Relaxed structures: CsRb2Au3As2

Superlattices of CsRb2Au3As2 and CsK2Au3As2 were built with (0001) interfaces. Each has n planes of Rb and then n of K, and n was varied. Indices refer to the conventional cell of the ordered crystal (R-3m). Each stands free: its atoms and lattice relaxed, so the two kinds of layer share one in-plane lattice. The two pure crystals are given unstrained, in the same structure.

CsRb2Au3As2 (R-3m), relaxed in HSE06 (VASP):
{"group": "R-3m", "cell": {"a": 6.513, "c": 20.852}, "sites": [["As", "6c", 0, 0, 0.2454], ["Au", "9d", 0, 0.5, 0.5], ["Cs", "3a", 0, 0, 0], ["Rb", "6c", 0, 0, 0.4131]]}

CsKRbAu3As2 (R3m), 1 + 1 superlattice, relaxed in PBEsol (VASP):
{"group": "R3m", "cell": {"a": 6.214, "c": 20.724}, "sites": [["As", "3a", 0, 0, 0.2507], ["As", "3a", 0, 0, 0.7495], ["Au", "9b", 0.1669, 0.3338, 0.8335], ["Cs", "3a", 0, 0, 0.9999], ["K", "3a", 0, 0, 0.5848], ["Rb", "3a", 0, 0, 0.4145]]}

CsKRbAu3As2 (R3m), 1 + 1 superlattice, relaxed in r2SCAN (VASP):
{"group": "R3m", "cell": {"a": 6.355, "c": 20.72}, "sites": [["As", "3a", 0, 0, 0.2489], ["As", "3a", 0, 0, 0.7511], ["Au", "9b", 0.1668, 0.3335, 0.8335], ["Cs", "3a", 0, 0, 0.9999], ["K", "3a", 0, 0, 0.5849], ["Rb", "3a", 0, 0, 0.4149]]}

CsKRbAu3As2 (R-3m), 2 + 2 superlattice, relaxed in PBEsol (VASP):
{"group": "R-3m", "cell": {"a": 6.213, "c": 41.458}, "sites": [["As", "6c", 0, 0, 0.1248], ["As", "6c", 0, 0, 0.3754], ["Au", "9d", 0, 0.5, 0.5], ["Au", "9e", 0, 0.5, 0], ["Cs", "6c", 0, 0, 0.2498], ["K", "6c", 0, 0, 0.4578], ["Rb", "6c", 0, 0, 0.0429]]}

CsKRbAu3As2 (R-3m), 2 + 2 superlattice, relaxed in r2SCAN (VASP):
{"group": "R-3m", "cell": {"a": 6.353, "c": 41.471}, "sites": [["As", "6c", 0, 0, 0.1254], ["As", "6c", 0, 0, 0.3743], ["Au", "9d", 0, 0.5, 0.5], ["Au", "9e", 0, 0.5, 0], ["Cs", "6c", 0, 0, 0.2502], ["K", "6c", 0, 0, 0.0422], ["Rb", "6c", 0, 0, 0.4572]]}

CsK2Au3As2 (R-3m), relaxed in PBEsol (VASP):
{"group": "R-3m", "cell": {"a": 6.132, "c": 20.629}, "sites": [["As", "6c", 0, 0, 0.2524], ["Au", "9d", 0, 0.5, 0.5], ["Cs", "3a", 0, 0, 0], ["K", "6c", 0, 0, 0.4152]]}

CsK2Au3As2 (R-3m), relaxed in r2SCAN (VASP):
{"group": "R-3m", "cell": {"a": 6.258, "c": 20.644}, "sites": [["As", "6c", 0, 0, 0.2509], ["Au", "9d", 0, 0.5, 0.5], ["Cs", "3a", 0, 0, 0], ["K", "6c", 0, 0, 0.4153]]}
